Relaxed structures from a DFT study of the reaction CuCl* → Cu* + Cl* on Al-terminated θ-CuAl2(001) precovered with 15.7 Al per nm²

They can include metastable forms and reference structures, such as a clean host or a free molecule. Learned potentials proposed many of the starting structures, and made any amorphous part.

A slab (Al87Cu24), relaxed in rev-vdW-DF2 with the first 48 atoms held:
111
Lattice="12.0884 0 0 0 12.0884 0 0 0 25" pbc="T T F"
Al 3.979 0.957 6
Al 10.023 0.957 6
Al 0.957 2.065 6
Al 7.001 2.065 6
Al 5.088 3.979 6
Al 11.132 3.979 6
Al 2.065 5.088 6
Al 8.11 5.088 6
Al 3.979 7.001 6
Al 10.023 7.001 6
Al 0.957 8.11 6
Al 7.001 8.11 6
Al 5.088 10.023 6
Al 11.132 10.023 6
Al 2.065 11.132 6
Al 8.11 11.132 6
Cu 0 0 7.218
Cu 6.044 0 7.218
Cu 3.022 3.022 7.218
Cu 9.066 3.022 7.218
Cu 0 6.044 7.218
Cu 6.044 6.044 7.218
Cu 3.022 9.066 7.218
Cu 9.066 9.066 7.218
Al 2.065 0.957 8.435
Al 8.11 0.957 8.435
Al 5.088 2.065 8.435
Al 11.132 2.065 8.435
Al 0.957 3.979 8.435
Al 7.001 3.979 8.435
Al 3.979 5.088 8.435
Al 10.023 5.088 8.435
Al 2.065 7.001 8.435
Al 8.11 7.001 8.435
Al 5.088 8.11 8.435
Al 11.132 8.11 8.435
Al 0.957 10.023 8.435
Al 7.001 10.023 8.435
Al 3.979 11.132 8.435
Al 10.023 11.132 8.435
Cu 0 0 9.653
Cu 6.044 0 9.653
Cu 3.022 3.022 9.653
Cu 9.066 3.022 9.653
Cu 0 6.044 9.653
Cu 6.044 6.044 9.653
Cu 3.022 9.066 9.653
Cu 9.066 9.066 9.653
Al 3.973 0.941 10.776
Al 9.991 0.925 10.803
Al 0.941 2.078 10.815
Al 7.002 2.077 10.805
Al 5.04 4.03 10.84
Al 11.143 3.964 10.816
Al 8.098 5.108 10.782
Al 10.009 6.996 10.778
Al 1.009 8.063 10.841
Al 6.986 8.135 10.837
Al 5.113 10.008 10.838
Al 11.144 10.025 10.806
Al 2.085 11.12 10.781
Al 2.074 5.096 10.865
Al 3.98 7.002 10.885
Al 8.098 11.118 10.875
Cu 0.014 -0.001 12.111
Cu 6.104 0.012 12.14
Cu 2.971 3.021 12.127
Cu 9.064 3.037 12.111
Cu 12.087 5.994 12.127
Cu 6.005 6.072 12.136
Cu 3.053 9.027 12.137
Cu 9.082 9.126 12.14
Al 2.154 0.851 13.036
Al 5.109 2.15 12.962
Al 6.997 3.97 13.037
Al 9.919 5.172 13.043
Al 11.224 8.135 12.961
Al 0.953 10.026 13.043
Al 11.131 2.066 13.075
Al 8.028 7.112 13.159
Al 4.091 11.049 13.166
Al 8.174 1 13.264
Al 0.962 3.986 13.323
Al 3.921 5.08 13.293
Al 2.056 6.943 13.293
Al 10.068 11.194 13.27
Al 5.119 8.138 13.384
Al 7.041 10.059 13.434
Al 5.934 0.288 14.739
Al 9.365 8.951 14.741
Al 3.104 2.759 14.787
Al 6.162 5.872 14.771
Al 11.822 6.128 14.79
Al 2.856 9.183 14.77
Al 8.983 3.306 14.915
Al 0.278 12.029 14.91
Al 9.852 0.794 15.431
Al 5.915 3.122 15.369
Al 0.107 8.941 15.371
Al 11.768 2.744 15.515
Al 9.054 6.091 15.489
Al 3.056 12.085 15.488
Al 7.133 8.127 15.927
Al 5.072 10.187 15.989
Al 7.806 10.83 16.117
Al 1.457 4.477 16.166
Al 4.086 4.871 16.227
Al 1.848 7.106 16.227
Al 4.508 7.534 16.184
Al 10.532 10.605 16.546
Al 7.575 1.463 16.556
